Relaxed structures from a DFT study of an adlayer of atomic Cl on Al-terminated Al3Ti(110)

They can include metastable forms and reference structures, such as a clean host or a free molecule. Learned potentials proposed many of the starting structures, and made any amorphous part.

A slab (Al66Cl12Ti18), relaxed in rev-vdW-DF2 with the first 48 atoms held:
96
Lattice="10.842 0 0 -2.7105 12.9145 0 0 0 25" pbc="T T F"
Al 1.355 2.152 6
Al 4.066 2.152 6
Al 6.776 2.152 6
Al 9.487 2.152 6
Al -1.355 6.457 6
Al 1.355 6.457 6
Al 4.066 6.457 6
Al 6.776 6.457 6
Al -1.355 10.762 6
Al 1.355 10.762 6
Al 4.066 10.762 6
Al 6.776 10.762 6
Al 0 0 7.355
Ti 2.711 0 7.355
Al 5.421 0 7.355
Ti 8.132 0 7.355
Ti 0 4.305 7.355
Al 2.71 4.305 7.355
Ti 5.421 4.305 7.355
Al 8.132 4.305 7.355
Al 0 8.61 7.355
Ti 2.711 8.61 7.355
Al 5.421 8.61 7.355
Ti 8.131 8.61 7.355
Al 1.355 2.152 8.71
Al 4.066 2.152 8.71
Al 6.776 2.152 8.71
Al 9.487 2.152 8.71
Al -1.355 6.457 8.71
Al 1.355 6.457 8.71
Al 4.066 6.457 8.71
Al 6.776 6.457 8.71
Al -1.355 10.762 8.71
Al 1.355 10.762 8.71
Al 4.066 10.762 8.71
Al 6.776 10.762 8.71
Ti 0 0 10.066
Al 2.711 0 10.066
Ti 5.421 0 10.066
Al 8.132 0 10.066
Al 0 4.305 10.066
Ti 2.71 4.305 10.066
Al 5.421 4.305 10.066
Ti 8.132 4.305 10.066
Ti 0 8.61 10.066
Al 2.711 8.61 10.066
Ti 5.421 8.61 10.066
Al 8.131 8.61 10.066
Al 1.371 6.454 11.348
Al 4.064 2.159 11.387
Al 6.784 2.162 11.384
Al 4.073 6.423 11.404
Al 6.756 6.449 11.372
Al 9.469 6.481 11.418
Al -1.39 10.757 11.365
Al 6.782 10.75 11.413
Al 1.371 2.171 11.51
Al 9.479 2.175 11.513
Al 1.316 10.742 11.484
Al 4.089 10.74 11.489
Ti 0.009 4.371 12.707
Ti 2.698 8.604 12.744
Ti 2.716 0.019 12.787
Ti 8.128 0.013 12.769
Ti 5.426 4.275 12.842
Al 8.134 4.338 12.848
Al 2.733 4.381 12.837
Ti 8.127 8.622 12.806
Al 2.699 12.912 12.798
Al 8.136 12.86 12.801
Al -0.01 8.457 12.852
Al 5.417 8.531 12.865
Al -1.004 10.75 13.913
Al 6.896 6.516 13.97
Al 4.002 2.192 14.072
Al 6.814 2.173 14.059
Al 1.301 6.392 14.056
Al 3.968 6.554 14.129
Al 6.498 10.768 14.059
Al 9.499 6.316 14.252
Al 9.26 1.14 14.838
Cl 0.029 3.048 14.816
Cl 2.62 9.983 14.8
Al 1.563 1.13 14.863
Al 4.249 11.963 14.895
Al 1.102 12.011 15.037
Cl 8.28 9.757 15.281
Cl 5.581 5.406 15.514
Cl 2.466 6.464 16.047
Cl 2.995 2.41 16.24
Cl 7.876 2.493 16.178
Cl 5.441 10.608 16.298
Cl 9.437 6.415 16.431
Cl -0.04 0.395 16.462
Cl 2.845 12.831 16.477
Cl 0.072 11.101 16.746

A slab (Al66Cl12Ti18), relaxed in rev-vdW-DF2 with the first 48 atoms held:
96
Lattice="10.842 0 0 -2.7105 12.9145 0 0 0 25" pbc="T T F"
Al 1.355 2.152 6
Al 4.066 2.152 6
Al 6.776 2.152 6
Al 9.487 2.152 6
Al -1.355 6.457 6
Al 1.355 6.457 6
Al 4.066 6.457 6
Al 6.776 6.457 6
Al -1.355 10.762 6
Al 1.355 10.762 6
Al 4.066 10.762 6
Al 6.776 10.762 6
Al 0 0 7.355
Ti 2.711 0 7.355
Al 5.421 0 7.355
Ti 8.132 0 7.355
Ti 0 4.305 7.355
Al 2.71 4.305 7.355
Ti 5.421 4.305 7.355
Al 8.132 4.305 7.355
Al 0 8.61 7.355
Ti 2.711 8.61 7.355
Al 5.421 8.61 7.355
Ti 8.131 8.61 7.355
Al 1.355 2.152 8.71
Al 4.066 2.152 8.71
Al 6.776 2.152 8.71
Al 9.487 2.152 8.71
Al -1.355 6.457 8.71
Al 1.355 6.457 8.71
Al 4.066 6.457 8.71
Al 6.776 6.457 8.71
Al -1.355 10.762 8.71
Al 1.355 10.762 8.71
Al 4.066 10.762 8.71
Al 6.776 10.762 8.71
Ti 0 0 10.066
Al 2.711 0 10.066
Ti 5.421 0 10.066
Al 8.132 0 10.066
Al 0 4.305 10.066
Ti 2.71 4.305 10.066
Al 5.421 4.305 10.066
Ti 8.132 4.305 10.066
Ti 0 8.61 10.066
Al 2.711 8.61 10.066
Ti 5.421 8.61 10.066
Al 8.131 8.61 10.066
Al 4.056 2.16 11.393
Al 6.779 2.159 11.397
Al 4.051 6.425 11.373
Al -1.34 6.492 11.361
Al 1.363 6.46 11.377
Al 6.784 6.454 11.441
Al -1.371 10.744 11.406
Al 6.796 10.738 11.412
Al 1.363 2.169 11.496
Al 9.478 2.165 11.503
Al 1.329 10.742 11.48
Al 4.094 10.737 11.488
Ti 5.409 4.279 12.723
Ti 0.003 4.353 12.71
Ti 2.713 0.016 12.775
Al 5.419 0.012 12.799
Ti 8.128 0.007 12.776
Al 2.713 4.354 12.836
Al 0.01 8.473 12.807
Ti 2.714 8.588 12.766
Ti 8.145 8.597 12.793
Al 8.132 12.846 12.817
Al 8.109 4.317 12.873
Al 5.437 8.479 12.862
Al 9.431 6.391 14.046
Al -0.972 10.721 14.021
Al 6.464 10.736 14.047
Al 4.033 2.248 14.081
Al 6.77 2.222 14.091
Al 4.124 6.381 14.057
Al 1.334 6.404 14.201
Al 6.76 6.318 14.275
Al 1.575 1.141 14.844
Cl -0.004 3.057 14.821
Cl 2.722 9.905 14.783
Al 9.242 1.129 14.851
Al 4.248 11.974 14.912
Al 1.148 12.073 14.954
Cl 8.179 9.637 15.236
Cl 2.959 6.329 16.017
Cl -0.336 6.69 16.031
Cl 2.96 2.416 16.241
Cl 7.866 2.43 16.227
Cl 6.779 6.457 16.445
Cl 5.449 10.71 16.364
Cl 0.026 10.779 16.415
Cl -0.007 0.38 16.451
Cl 2.742 12.759 16.512

A slab (Al66Cl14Ti18), relaxed in rev-vdW-DF2 with the first 48 atoms held:
98
Lattice="10.842 0 0 -2.7105 12.9145 0 0 0 25" pbc="T T F"
Al 1.355 2.152 6
Al 4.066 2.152 6
Al 6.776 2.152 6
Al 9.487 2.152 6
Al -1.355 6.457 6
Al 1.355 6.457 6
Al 4.066 6.457 6
Al 6.776 6.457 6
Al -1.355 10.762 6
Al 1.355 10.762 6
Al 4.066 10.762 6
Al 6.776 10.762 6
Al 0 0 7.355
Ti 2.711 0 7.355
Al 5.421 0 7.355
Ti 8.132 0 7.355
Ti 0 4.305 7.355
Al 2.71 4.305 7.355
Ti 5.421 4.305 7.355
Al 8.132 4.305 7.355
Al 0 8.61 7.355
Ti 2.711 8.61 7.355
Al 5.421 8.61 7.355
Ti 8.131 8.61 7.355
Al 1.355 2.152 8.71
Al 4.066 2.152 8.71
Al 6.776 2.152 8.71
Al 9.487 2.152 8.71
Al -1.355 6.457 8.71
Al 1.355 6.457 8.71
Al 4.066 6.457 8.71
Al 6.776 6.457 8.71
Al -1.355 10.762 8.71
Al 1.355 10.762 8.71
Al 4.066 10.762 8.71
Al 6.776 10.762 8.71
Ti 0 0 10.066
Al 2.711 0 10.066
Ti 5.421 0 10.066
Al 8.132 0 10.066
Al 0 4.305 10.066
Ti 2.71 4.305 10.066
Al 5.421 4.305 10.066
Ti 8.132 4.305 10.066
Ti 0 8.61 10.066
Al 2.711 8.61 10.066
Ti 5.421 8.61 10.066
Al 8.131 8.61 10.066
Al 4.085 2.172 11.405
Al 6.759 2.17 11.409
Al 4.07 6.431 11.425
Al -1.359 6.484 11.425
Al 1.355 6.457 11.405
Al 6.776 6.457 11.443
Al -1.374 10.742 11.407
Al 6.794 10.744 11.407
Al 1.375 2.159 11.49
Al 9.474 2.152 11.485
Al 1.335 10.756 11.49
Al 4.079 10.761 11.485
Ti 2.709 0.001 12.783
Al 5.417 0.075 12.791
Ti -0.001 4.334 12.766
Ti 5.421 4.319 12.803
Al 8.134 4.341 12.777
Al 2.706 4.377 12.781
Al 0.005 8.537 12.781
Ti 2.711 8.58 12.766
Al 5.419 8.573 12.777
Ti 8.132 8.595 12.803
Al 8.134 12.839 12.791
Ti 5.421 12.913 12.781
Al 3.698 2.208 14.028
Al 7.117 2.184 14.044
Al -0.985 10.704 14.032
Al 6.439 10.73 14.04
Al 9.491 6.352 14.249
Al 1.355 6.456 14.222
Al 4.061 6.56 14.249
Al 6.776 6.456 14.27
Cl -0.002 2.982 14.816
Cl 2.716 9.93 14.816
Al 1.519 0.931 14.931
Al 9.323 0.93 14.925
Al 1.185 11.998 14.933
Al 4.224 11.968 14.92
Cl 5.407 3.271 15.255
Cl 8.139 9.639 15.255
Cl 8.103 5.537 15.993
Cl 2.737 5.592 15.952
Cl -0.026 7.317 15.952
Cl 5.448 7.377 15.992
Cl 2.7 2.1 16.444
Cl 8.122 2.098 16.427
Cl 0.007 10.805 16.433
Cl 5.429 10.819 16.432
Cl -0.005 0.12 16.486
Cl 2.714 12.791 16.486

A slab (Al66Cl16Ti18), relaxed in rev-vdW-DF2 with the first 48 atoms held:
100
Lattice="10.842 0 0 -2.7105 12.9145 0 0 0 25" pbc="T T F"
Al 1.355 2.152 6
Al 4.066 2.152 6
Al 6.776 2.152 6
Al 9.487 2.152 6
Al -1.355 6.457 6
Al 1.355 6.457 6
Al 4.066 6.457 6
Al 6.776 6.457 6
Al -1.355 10.762 6
Al 1.355 10.762 6
Al 4.066 10.762 6
Al 6.776 10.762 6
Al 0 0 7.355
Ti 2.711 0 7.355
Al 5.421 0 7.355
Ti 8.132 0 7.355
Ti 0 4.305 7.355
Al 2.71 4.305 7.355
Ti 5.421 4.305 7.355
Al 8.132 4.305 7.355
Al 0 8.61 7.355
Ti 2.711 8.61 7.355
Al 5.421 8.61 7.355
Ti 8.131 8.61 7.355
Al 1.355 2.152 8.71
Al 4.066 2.152 8.71
Al 6.776 2.152 8.71
Al 9.487 2.152 8.71
Al -1.355 6.457 8.71
Al 1.355 6.457 8.71
Al 4.066 6.457 8.71
Al 6.776 6.457 8.71
Al -1.355 10.762 8.71
Al 1.355 10.762 8.71
Al 4.066 10.762 8.71
Al 6.776 10.762 8.71
Ti 0 0 10.066
Al 2.711 0 10.066
Ti 5.421 0 10.066
Al 8.132 0 10.066
Al 0 4.305 10.066
Ti 2.71 4.305 10.066
Al 5.421 4.305 10.066
Ti 8.132 4.305 10.066
Ti 0 8.61 10.066
Al 2.711 8.61 10.066
Ti 5.421 8.61 10.066
Al 8.131 8.61 10.066
Al 4.043 6.421 11.33
Al 1.341 2.135 11.389
Al 6.758 2.139 11.41
Al -1.327 6.459 11.371
Al 1.347 10.735 11.404
Al 6.779 10.777 11.42
Al 4.062 2.166 11.483
Al 9.489 2.165 11.467
Al 1.367 6.421 11.517
Al -1.37 10.79 11.475
Al 4.062 10.783 11.539
Al 6.82 6.456 11.552
Ti 8.104 0.049 12.73
Al 0.027 0.058 12.746
Al 5.31 8.45 12.69
Ti -0.024 12.912 12.725
Al 8.074 4.188 12.827
Ti -0.077 4.276 12.805
Al 2.646 4.254 12.793
Ti 5.356 4.361 12.773
Al 0.042 8.552 12.79
Ti 2.656 8.575 12.777
Ti 8.134 8.707 12.757
Al 2.716 12.901 12.804
Al 9.124 6.342 13.911
Al 3.903 6.461 13.994
Al 1.175 2.205 14.063
Al 6.375 2.298 14.117
Al 1.346 10.924 14.071
Al 6.724 11.229 14.137
Cl 6.414 9.025 14.715
Al -1.201 11.551 14.747
Al 6.333 5.586 14.801
Cl 3.177 1.294 14.854
Cl 8.382 1.382 14.919
Al 1.572 7.51 14.939
Cl -1.349 9.203 14.874
Al 4.214 11.897 14.876
Cl 3.257 9.786 15.018
Al 4.166 3.575 15.056
Cl 0.236 5.617 15.059
Al 9.756 3.237 15.206
Cl 8.046 6.535 15.965
Cl 0.464 1.853 16.244
Cl 4.864 6.722 16.22
Cl 7.847 11.587 16.192
Cl 0.565 11.274 16.306
Cl 5.712 2.418 16.38
Cl 2.811 4.203 16.605
Cl 1.384 7.907 17.024
Cl 4.142 12.169 16.994
Cl 8.857 3.765 17.084

A slab (Al66Cl16Ti18), relaxed in rev-vdW-DF2 with the first 48 atoms held:
100
Lattice="10.842 0 0 -2.7105 12.9145 0 0 0 25" pbc="T T F"
Al 1.355 2.152 6
Al 4.066 2.152 6
Al 6.776 2.152 6
Al 9.487 2.152 6
Al -1.355 6.457 6
Al 1.355 6.457 6
Al 4.066 6.457 6
Al 6.776 6.457 6
Al -1.355 10.762 6
Al 1.355 10.762 6
Al 4.066 10.762 6
Al 6.776 10.762 6
Al 0 0 7.355
Ti 2.711 0 7.355
Al 5.421 0 7.355
Ti 8.132 0 7.355
Ti 0 4.305 7.355
Al 2.71 4.305 7.355
Ti 5.421 4.305 7.355
Al 8.132 4.305 7.355
Al 0 8.61 7.355
Ti 2.711 8.61 7.355
Al 5.421 8.61 7.355
Ti 8.131 8.61 7.355
Al 1.355 2.152 8.71
Al 4.066 2.152 8.71
Al 6.776 2.152 8.71
Al 9.487 2.152 8.71
Al -1.355 6.457 8.71
Al 1.355 6.457 8.71
Al 4.066 6.457 8.71
Al 6.776 6.457 8.71
Al -1.355 10.762 8.71
Al 1.355 10.762 8.71
Al 4.066 10.762 8.71
Al 6.776 10.762 8.71
Ti 0 0 10.066
Al 2.711 0 10.066
Ti 5.421 0 10.066
Al 8.132 0 10.066
Al 0 4.305 10.066
Ti 2.71 4.305 10.066
Al 5.421 4.305 10.066
Ti 8.132 4.305 10.066
Ti 0 8.61 10.066
Al 2.711 8.61 10.066
Ti 5.421 8.61 10.066
Al 8.131 8.61 10.066
Al 6.788 6.422 11.347
Al 1.372 2.127 11.351
Al 4.07 6.476 11.417
Al 1.354 10.751 11.432
Al 4.071 2.185 11.519
Al 6.768 2.191 11.514
Al 9.509 2.166 11.463
Al 1.384 6.476 11.488
Al 9.487 6.451 11.457
Al -1.358 10.739 11.528
Al 4.058 10.809 11.477
Al 6.748 10.77 11.491
Ti -0.011 4.326 12.737
Al 2.69 4.259 12.731
Ti 5.414 4.346 12.745
Al 5.45 8.464 12.738
Ti 8.123 8.528 12.726
Ti 2.654 0 12.751
Al 5.399 0.048 12.772
Ti 8.138 0.048 12.753
Al -0.017 0.09 12.777
Al 8.154 4.375 12.811
Ti 2.725 8.613 12.783
Al 0.011 8.548 12.888
Al 1.112 2.278 13.936
Al 6.749 6.488 14.047
Al 4.019 6.252 14.206
Al 1.288 10.904 14.159
Al -1.289 11.453 14.62
Al 4.169 11.701 14.748
Cl 4.258 9.44 14.785
Cl 7.698 9.933 14.815
Cl 8.15 1.625 14.9
Al 4.061 3.396 14.899
Al 6.647 3.522 14.938
Cl 0.134 5.796 14.935
Al 9.196 7.387 14.872
Al 1.769 7.626 15.004
Al 6.74 12.129 15.008
Cl 2.888 1.349 15.104
Al 9.76 3.44 15.073
Cl 5.549 6.822 16.014
Cl -0.137 10.156 16.044
Cl 2.393 11.864 16.092
Cl 2.958 4.741 16.258
Cl 8.114 4.459 16.425
Cl -2.321 12.565 16.398
Cl 5.451 2.554 16.664
Cl 0.08 2.844 16.806
Cl 5.474 11.698 16.834
Cl 8.99 7.585 16.994
Cl 1.968 7.904 17.101

A slab (Al66Cl17Ti18), relaxed in rev-vdW-DF2 with the first 48 atoms held:
101
Lattice="10.842 0 0 -2.7105 12.9145 0 0 0 25" pbc="T T F"
Al 1.355 2.152 6
Al 4.066 2.152 6
Al 6.776 2.152 6
Al 9.487 2.152 6
Al -1.355 6.457 6
Al 1.355 6.457 6
Al 4.066 6.457 6
Al 6.776 6.457 6
Al -1.355 10.762 6
Al 1.355 10.762 6
Al 4.066 10.762 6
Al 6.776 10.762 6
Al 0 0 7.355
Ti 2.711 0 7.355
Al 5.421 0 7.355
Ti 8.132 0 7.355
Ti 0 4.305 7.355
Al 2.71 4.305 7.355
Ti 5.421 4.305 7.355
Al 8.132 4.305 7.355
Al 0 8.61 7.355
Ti 2.711 8.61 7.355
Al 5.421 8.61 7.355
Ti 8.131 8.61 7.355
Al 1.355 2.152 8.71
Al 4.066 2.152 8.71
Al 6.776 2.152 8.71
Al 9.487 2.152 8.71
Al -1.355 6.457 8.71
Al 1.355 6.457 8.71
Al 4.066 6.457 8.71
Al 6.776 6.457 8.71
Al -1.355 10.762 8.71
Al 1.355 10.762 8.71
Al 4.066 10.762 8.71
Al 6.776 10.762 8.71
Ti 0 0 10.066
Al 2.711 0 10.066
Ti 5.421 0 10.066
Al 8.132 0 10.066
Al 0 4.305 10.066
Ti 2.71 4.305 10.066
Al 5.421 4.305 10.066
Ti 8.132 4.305 10.066
Ti 0 8.61 10.066
Al 2.711 8.61 10.066
Ti 5.421 8.61 10.066
Al 8.131 8.61 10.066
Al 6.813 10.778 11.349
Al 4.101 2.122 11.354
Al 1.326 6.474 11.373
Al -1.369 10.783 11.366
Al 1.353 10.776 11.441
Al 6.792 2.146 11.461
Al 1.392 2.153 11.491
Al 9.48 2.184 11.525
Al 4.044 6.434 11.451
Al 6.76 6.434 11.497
Al -1.356 6.541 11.524
Al 4.086 10.765 11.494
Ti 2.646 8.593 12.706
Al -0.039 8.793 12.726
Ti 0.011 12.879 12.738
Al 5.418 0.047 12.8
Ti 5.424 4.255 12.752
Al 2.695 4.429 12.759
Al 5.301 8.525 12.768
Ti 8.025 8.642 12.821
Ti 5.434 12.907 12.812
Ti 0.019 4.424 12.873
Al 8.151 4.501 12.863
Al 8.125 12.841 12.859
Al 3.709 2.304 13.846
Al 6.33 10.701 13.841
Al 1.141 6.721 14.003
Al 7.495 2.191 14.12
Al -1.135 10.81 14.071
Cl 0.157 2.677 14.583
Al 6.743 7.053 14.693
Cl 4.94 5.568 14.834
Cl 2.764 10.038 14.86
Al 1.181 11.908 14.945
Al 3.631 7.551 14.959
Al 4.189 12.045 14.98
Al 9.57 5.528 15.107
Cl 2.539 0.967 15.189
Cl 5.487 2.66 15.212
Cl 7.932 9.866 15.284
Al 9.325 0.421 15.397
Al 1.381 4.41 15.536
Cl -0.611 7.607 15.642
Cl 5.402 8.255 16.319
Cl -0.114 10.736 16.347
Cl 8.3 2.276 16.375
Cl 7.658 5.782 16.399
Cl 2.548 12.716 16.56
Cl 2.412 6.92 16.707
Cl 0.095 0.208 16.812
Cl 2.896 3.631 16.827
Cl 5.439 11.63 16.816
Cl -0.258 4.696 17.075

A slab (Al66Cl17Ti18), relaxed in rev-vdW-DF2 with the first 48 atoms held:
101
Lattice="10.842 0 0 -2.7105 12.9145 0 0 0 25" pbc="T T F"
Al 1.355 2.152 6
Al 4.066 2.152 6
Al 6.776 2.152 6
Al 9.487 2.152 6
Al -1.355 6.457 6
Al 1.355 6.457 6
Al 4.066 6.457 6
Al 6.776 6.457 6
Al -1.355 10.762 6
Al 1.355 10.762 6
Al 4.066 10.762 6
Al 6.776 10.762 6
Al 0 0 7.355
Ti 2.711 0 7.355
Al 5.421 0 7.355
Ti 8.132 0 7.355
Ti 0 4.305 7.355
Al 2.71 4.305 7.355
Ti 5.421 4.305 7.355
Al 8.132 4.305 7.355
Al 0 8.61 7.355
Ti 2.711 8.61 7.355
Al 5.421 8.61 7.355
Ti 8.131 8.61 7.355
Al 1.355 2.152 8.71
Al 4.066 2.152 8.71
Al 6.776 2.152 8.71
Al 9.487 2.152 8.71
Al -1.355 6.457 8.71
Al 1.355 6.457 8.71
Al 4.066 6.457 8.71
Al 6.776 6.457 8.71
Al -1.355 10.762 8.71
Al 1.355 10.762 8.71
Al 4.066 10.762 8.71
Al 6.776 10.762 8.71
Ti 0 0 10.066
Al 2.711 0 10.066
Ti 5.421 0 10.066
Al 8.132 0 10.066
Al 0 4.305 10.066
Ti 2.71 4.305 10.066
Al 5.421 4.305 10.066
Ti 8.132 4.305 10.066
Ti 0 8.61 10.066
Al 2.711 8.61 10.066
Ti 5.421 8.61 10.066
Al 8.131 8.61 10.066
Al 1.322 6.457 11.334
Al 4.078 2.134 11.424
Al 6.785 2.126 11.409
Al 4.074 6.409 11.406
Al 6.772 6.433 11.373
Al 6.801 10.779 11.417
Al 9.51 2.184 11.461
Al 9.464 6.469 11.458
Al 4.116 10.733 11.513
Al -1.349 10.767 11.518
Al 1.341 10.756 11.481
Al 1.368 2.189 11.56
Ti 5.39 4.313 12.685
Al 8.067 4.28 12.707
Ti -0.019 4.39 12.71
Ti 2.799 8.474 12.655
Ti 2.726 0.041 12.845
Al 0.014 0.098 12.831
Al 2.68 4.43 12.761
Al 0.067 8.503 12.756
Ti 8.101 0.01 12.892
Al 5.517 8.394 12.858
Ti 8.208 8.563 12.859
Al 2.68 12.806 12.903
Al 6.936 6.277 14.046
Al 1.537 6.527 13.988
Al 6.735 10.734 14.046
Al 6.632 2.18 14.068
Al 3.816 2.292 14.076
Al 9.521 2.127 14.218
Al -1.031 10.817 14.226
Cl 2.569 9.691 14.648
Al -1.283 6.793 14.689
Al 3.956 7.293 14.831
Al 4.072 11.404 14.85
Cl -0.297 4.494 15.024
Cl 5.097 5.188 15.025
Al 1.622 1.077 15.093
Cl 8.435 8.749 15.329
Al 1.05 12.268 15.377
Cl 8.15 0.132 15.576
Cl 7.971 3.1 15.68
Cl 2.516 3.335 15.691
Cl 8.14 11.606 15.722
Cl 5.24 1.864 15.906
Cl 5.498 9.9 15.875
Cl 0.504 7.122 16.082
Cl 7.936 6.056 16.218
Cl 0.085 10.282 16.184
Cl -0.178 1.746 16.262
Cl 2.842 11.808 16.794
Cl 3.761 7.371 16.973
Cl 2.602 0.396 17.117

A slab (Al66Cl17Ti18), relaxed in rev-vdW-DF2 with the first 48 atoms held:
101
Lattice="10.842 0 0 -2.7105 12.9145 0 0 0 25" pbc="T T F"
Al 1.355 2.152 6
Al 4.066 2.152 6
Al 6.776 2.152 6
Al 9.487 2.152 6
Al -1.355 6.457 6
Al 1.355 6.457 6
Al 4.066 6.457 6
Al 6.776 6.457 6
Al -1.355 10.762 6
Al 1.355 10.762 6
Al 4.066 10.762 6
Al 6.776 10.762 6
Al 0 0 7.355
Ti 2.711 0 7.355
Al 5.421 0 7.355
Ti 8.132 0 7.355
Ti 0 4.305 7.355
Al 2.71 4.305 7.355
Ti 5.421 4.305 7.355
Al 8.132 4.305 7.355
Al 0 8.61 7.355
Ti 2.711 8.61 7.355
Al 5.421 8.61 7.355
Ti 8.131 8.61 7.355
Al 1.355 2.152 8.71
Al 4.066 2.152 8.71
Al 6.776 2.152 8.71
Al 9.487 2.152 8.71
Al -1.355 6.457 8.71
Al 1.355 6.457 8.71
Al 4.066 6.457 8.71
Al 6.776 6.457 8.71
Al -1.355 10.762 8.71
Al 1.355 10.762 8.71
Al 4.066 10.762 8.71
Al 6.776 10.762 8.71
Ti 0 0 10.066
Al 2.711 0 10.066
Ti 5.421 0 10.066
Al 8.132 0 10.066
Al 0 4.305 10.066
Ti 2.71 4.305 10.066
Al 5.421 4.305 10.066
Ti 8.132 4.305 10.066
Ti 0 8.61 10.066
Al 2.711 8.61 10.066
Ti 5.421 8.61 10.066
Al 8.131 8.61 10.066
Al 6.76 2.179 11.414
Al 9.497 2.189 11.393
Al 4.07 6.442 11.374
Al 1.324 6.472 11.376
Al 6.766 6.451 11.435
Al -1.356 10.737 11.441
Al 4.054 2.142 11.489
Al 1.349 2.168 11.48
Al 9.46 6.468 11.466
Al 1.334 10.731 11.482
Al 4.039 10.738 11.488
Al 6.781 10.755 11.54
Ti 2.678 0.031 12.708
Ti 8.086 0.125 12.693
Ti 5.4 4.24 12.741
Ti 0.02 4.285 12.718
Ti 2.715 8.534 12.741
Al 5.366 0.024 12.812
Al 10.773 0.062 12.782
Al 8.188 4.176 12.781
Al 0.024 8.595 12.816
Al 5.412 8.569 12.848
Al 2.721 4.275 12.875
Ti 8.113 8.56 12.897
Al 1.407 6.386 14.047
Al 3.997 6.511 14.032
Al 6.809 6.335 14.142
Al -1.446 10.757 14.102
Al 9.762 2.191 14.219
Al -1.255 6.194 14.21
Al 1.777 10.551 14.169
Al 3.865 2.333 14.592
Al 6.967 1.45 14.743
Cl 4.983 11.736 14.695
Al 6.595 10.048 14.847
Cl 2.224 0.756 14.902
Cl 5.896 3.583 15.056
Cl 8.301 8.592 15.507
Cl 7.951 11.671 15.733
Cl 0.183 7.076 15.823
Cl 0.115 10.613 15.783
Cl 8.202 5.48 15.88
Cl 5.229 6.461 15.913
Cl 5.117 0.893 16.023
Cl 2.839 3.589 16.268
Cl 8.407 1.846 16.399
Al 0.569 2.929 16.434
Al 3.23 9.396 16.352
Cl 5.522 9.484 16.777
Cl 2.736 7.65 17.487
Cl 2.748 11.068 17.609
Cl 0.749 1.204 17.693
Cl -0.14 4.466 17.717

A slab (Al66Cl17Ti18), relaxed in rev-vdW-DF2 with the first 48 atoms held:
101
Lattice="10.842 0 0 -2.7105 12.9145 0 0 0 25" pbc="T T F"
Al 1.355 2.152 6
Al 4.066 2.152 6
Al 6.776 2.152 6
Al 9.487 2.152 6
Al -1.355 6.457 6
Al 1.355 6.457 6
Al 4.066 6.457 6
Al 6.776 6.457 6
Al -1.355 10.762 6
Al 1.355 10.762 6
Al 4.066 10.762 6
Al 6.776 10.762 6
Al 0 0 7.355
Ti 2.711 0 7.355
Al 5.421 0 7.355
Ti 8.132 0 7.355
Ti 0 4.305 7.355
Al 2.71 4.305 7.355
Ti 5.421 4.305 7.355
Al 8.132 4.305 7.355
Al 0 8.61 7.355
Ti 2.711 8.61 7.355
Al 5.421 8.61 7.355
Ti 8.131 8.61 7.355
Al 1.355 2.152 8.71
Al 4.066 2.152 8.71
Al 6.776 2.152 8.71
Al 9.487 2.152 8.71
Al -1.355 6.457 8.71
Al 1.355 6.457 8.71
Al 4.066 6.457 8.71
Al 6.776 6.457 8.71
Al -1.355 10.762 8.71
Al 1.355 10.762 8.71
Al 4.066 10.762 8.71
Al 6.776 10.762 8.71
Ti 0 0 10.066
Al 2.711 0 10.066
Ti 5.421 0 10.066
Al 8.132 0 10.066
Al 0 4.305 10.066
Ti 2.71 4.305 10.066
Al 5.421 4.305 10.066
Ti 8.132 4.305 10.066
Ti 0 8.61 10.066
Al 2.711 8.61 10.066
Ti 5.421 8.61 10.066
Al 8.131 8.61 10.066
Al 4.072 2.124 11.393
Al 6.774 2.179 11.428
Al 9.513 2.196 11.38
Al 1.31 6.489 11.38
Al 4.059 6.469 11.394
Al 6.756 6.459 11.45
Al -1.351 10.735 11.358
Al 1.357 10.727 11.4
Al 1.392 2.162 11.509
Al 9.459 6.456 11.455
Al 4.049 10.748 11.501
Al 6.81 10.768 11.518
Ti 8.108 0.098 12.684
Ti 5.378 4.252 12.736
Al 5.387 0.022 12.825
Al -0.021 0.099 12.812
Al 8.145 4.197 12.78
Ti 0.01 4.266 12.758
Al 2.715 4.436 12.825
Ti 2.7 8.596 12.789
Ti -0.006 12.882 12.796
Ti 8.119 8.55 12.933
Al -0.012 8.633 12.885
Al 5.434 8.61 12.906
Al 3.753 2.294 13.952
Al 1.404 6.493 14.026
Al 4.005 6.564 14.05
Al -1.454 10.86 13.997
Al 9.36 2.075 14.131
Al 1.428 10.708 14.087
Al 6.788 6.247 14.177
Al -1.321 6.309 14.191
Cl 5.321 11.695 14.657
Al 6.807 9.916 15.027
Al 6.825 1.003 15.05
Cl 5.583 3.104 15.1
Cl 0.343 3.245 15.063
Cl 2.611 0.89 15.183
Al 3.051 8.929 15.633
Cl 8.197 5.22 15.806
Cl 8.254 8.333 15.757
Cl 5.235 6.299 15.937
Cl 0.199 6.715 15.924
Cl 8.32 11.453 15.989
Cl 8.579 1.868 16.289
Cl 1.324 10.478 16.344
Cl 5.74 0.272 16.738
Cl 5.26 9.499 16.655
Cl 2.875 4.079 17.153
Cl 2.741 7.746 17.419
Al 0.977 3.301 17.653
Cl 0.852 1.264 18.124
Cl -0.467 4.542 18.516
